Relaxed structures: Fm-3m Pt(100) on P4/mmm TiAlN2(110) [rock salt (100)]

9 cells of Pt(100) on 4 of TiAlN2(110), with [01-1] along [1-10]; the film is strained by +0.8% and −0.9% in the plane and +0.2% along its normal. The learned potential PET-MAD placed the film on the substrate, for up to three pairs of terminations. DFT then relaxed up to 6 Å on each side of the interface, with the rest of the substrate held and the rest of the film rigid, and the same atoms of each slab alone.

The interface (Al24N48Pt54Ti24), relaxed in r2SCAN+rVV10:
150
Lattice="8.2685 0 0 0 8.4131 0 0 0 35.84" pbc="T T F"
N 2.066 2.101 6.596
N 6.2 2.101 6.596
N 2.066 6.307 6.596
N 6.2 6.307 6.596
Al 2.068 0.001 6.814
Al 6.202 0.001 6.814
Ti 4.133 2.103 6.811
Ti 8.267 2.103 6.811
Al 2.068 4.208 6.814
N 4.132 4.206 6.791
Al 6.202 4.208 6.814
N 8.266 4.206 6.791
Ti 4.133 6.31 6.811
Ti 8.267 6.31 6.811
N 4.132 8.412 6.791
N 8.266 8.412 6.791
Al 0 0 8.803
N 2.066 0 8.821
Al 4.134 0 8.803
N 6.2 0 8.821
Ti 2.065 2.101 8.819
N 4.132 2.102 8.775
Ti 6.199 2.101 8.819
N 8.266 2.102 8.775
Al 0 4.207 8.803
N 2.066 4.206 8.821
Al 4.134 4.207 8.803
N 6.2 4.206 8.821
Ti 2.065 6.308 8.819
N 4.132 6.308 8.775
Ti 6.199 6.308 8.819
N 8.266 6.308 8.775
Ti 4.133 2.102 10.84
Ti 8.267 2.102 10.84
Ti 4.133 6.309 10.84
Ti 8.267 6.309 10.84
Al 2.068 0.001 10.862
N 4.134 0.001 10.851
Al 6.202 0.001 10.862
N 8.268 0.001 10.851
N 2.066 2.103 10.863
N 6.2 2.103 10.863
Al 2.068 4.207 10.862
N 4.134 4.207 10.851
Al 6.202 4.207 10.862
N 8.268 4.207 10.851
N 2.066 6.309 10.863
N 6.2 6.309 10.863
Al 4.139 0.006 12.945
N 6.202 0.003 12.869
N 4.134 2.107 12.902
N 8.266 2.107 12.912
N 2.07 4.206 12.86
N 6.207 4.208 12.873
N 0.002 6.303 12.906
Ti 2.077 6.296 12.923
N 4.135 6.312 12.903
Ti 6.194 6.309 12.925
N 2.057 8.41 12.884
Ti 2.058 2.113 12.997
Ti 6.205 2.111 12.987
Al 0.011 4.223 12.959
Al 4.131 4.207 12.955
Al 8.257 8.395 12.953
N 4.13 0.008 14.845
N 0.032 4.212 14.887
N 4.135 4.216 14.87
N 8.247 8.401 14.87
N 2.064 2.096 15.043
Ti 8.247 2.121 15.023
N 2.083 6.3 14.982
N 6.196 6.293 14.967
Al 2.062 8.337 15.048
Ti 4.133 2.107 15.101
N 6.188 2.142 15.058
Al 6.17 4.25 15.111
Ti 8.262 6.289 15.147
Al 6.191 8.378 15.122
Al 2.124 4.254 15.172
Ti 4.149 6.326 15.19
N 6.263 0.011 16.998
N 6.38 4.22 16.994
N 0.012 6.305 17.038
N 1.857 8.372 16.969
Ti 1.962 1.827 17.122
N 4.097 1.972 17.102
N 8.257 2.095 17.139
N 2.052 4.212 17.06
N 4.13 6.595 17.052
Ti 6.226 2.311 17.318
Al 8.142 8.359 17.422
Al 0.115 4.205 17.493
Ti 2.178 6.365 17.556
Al 4.449 0.067 17.672
Ti 6.199 6.154 17.664
Al 3.579 3.659 18.197
Pt 7.865 2.256 19.613
Pt 5.109 5.044 19.745
Pt 2.398 7.834 19.718
Pt 2.347 2.204 19.803
Pt 5.148 2.224 19.779
Pt 7.85 5.063 19.784
Pt 7.881 7.823 19.821
Pt 2.343 5.137 19.882
Pt 5.146 7.806 19.914
Pt 0.978 0.842 21.776
Pt 3.735 0.839 21.808
Pt 6.529 0.864 21.79
Pt 0.959 3.614 21.77
Pt 3.745 3.628 21.808
Pt 6.512 3.612 21.77
Pt 6.501 6.409 21.84
Pt 0.976 6.458 21.837
Pt 3.738 6.442 21.857
Pt 2.362 2.233 23.777
Pt 5.119 2.232 23.777
Pt 7.881 2.23 23.774
Pt 2.356 5.017 23.777
Pt 5.122 5.022 23.779
Pt 7.88 5.025 23.78
Pt 7.868 7.84 23.788
Pt 2.357 7.852 23.783
Pt 5.125 7.851 23.778
Pt 0.985 0.828 25.717
Pt 3.741 0.828 25.717
Pt 6.497 0.828 25.717
Pt 0.985 3.632 25.717
Pt 3.741 3.632 25.717
Pt 6.497 3.632 25.717
Pt 0.985 6.436 25.717
Pt 3.741 6.436 25.717
Pt 6.497 6.436 25.717
Pt 2.363 2.229 27.68
Pt 5.12 2.229 27.68
Pt 7.876 2.229 27.68
Pt 2.363 5.034 27.68
Pt 5.12 5.034 27.68
Pt 7.876 5.034 27.68
Pt 2.363 7.838 27.68
Pt 5.12 7.838 27.68
Pt 7.876 7.838 27.68
Pt 0.986 0.829 29.595
Pt 3.743 0.829 29.595
Pt 6.499 0.829 29.595
Pt 0.986 3.634 29.595
Pt 3.743 3.634 29.595
Pt 6.499 3.634 29.595
Pt 0.986 6.438 29.595
Pt 3.743 6.438 29.595
Pt 6.499 6.438 29.595

The strained slab of Fm-3m Pt(100) alone (Pt54), relaxed in r2SCAN+rVV10:
54
Lattice="8.2685 0 0 0 8.4131 0 0 0 23.04" pbc="T T F"
Pt 2.755 2.797 6.671
Pt 5.511 2.797 6.67
Pt 8.267 2.798 6.671
Pt -0.001 5.603 6.67
Pt 2.756 5.602 6.671
Pt 5.512 5.602 6.671
Pt -0.001 8.407 6.671
Pt 2.756 8.406 6.671
Pt 5.511 8.406 6.671
Pt 1.377 1.395 8.6
Pt 4.134 1.395 8.6
Pt 6.89 1.396 8.6
Pt 1.377 4.2 8.599
Pt 4.134 4.2 8.599
Pt 6.89 4.2 8.599
Pt 1.378 7.004 8.6
Pt 4.134 7.004 8.6
Pt 6.89 7.004 8.6
Pt 2.755 2.797 10.551
Pt 5.511 2.797 10.551
Pt 8.267 2.797 10.551
Pt 2.755 5.601 10.551
Pt 5.511 5.601 10.551
Pt 8.267 5.601 10.551
Pt 2.755 8.405 10.551
Pt 5.511 8.405 10.551
Pt 8.267 8.406 10.551
Pt 1.377 1.394 12.499
Pt 4.133 1.394 12.499
Pt 6.889 1.394 12.499
Pt 1.377 4.198 12.499
Pt 4.133 4.198 12.499
Pt 6.889 4.198 12.499
Pt 1.377 7.002 12.499
Pt 4.133 7.002 12.499
Pt 6.889 7.002 12.499
Pt 2.755 2.796 14.463
Pt 5.511 2.796 14.463
Pt 8.268 2.796 14.463
Pt 2.755 5.6 14.463
Pt 5.511 5.6 14.463
Pt 8.268 5.6 14.463
Pt 2.755 8.405 14.463
Pt 5.511 8.405 14.463
Pt 8.268 8.405 14.463
Pt 1.378 1.396 16.378
Pt 4.134 1.396 16.378
Pt 6.89 1.396 16.378
Pt 1.378 4.2 16.378
Pt 4.134 4.2 16.378
Pt 6.89 4.2 16.378
Pt 1.378 7.005 16.378
Pt 4.134 7.005 16.378
Pt 6.89 7.005 16.378
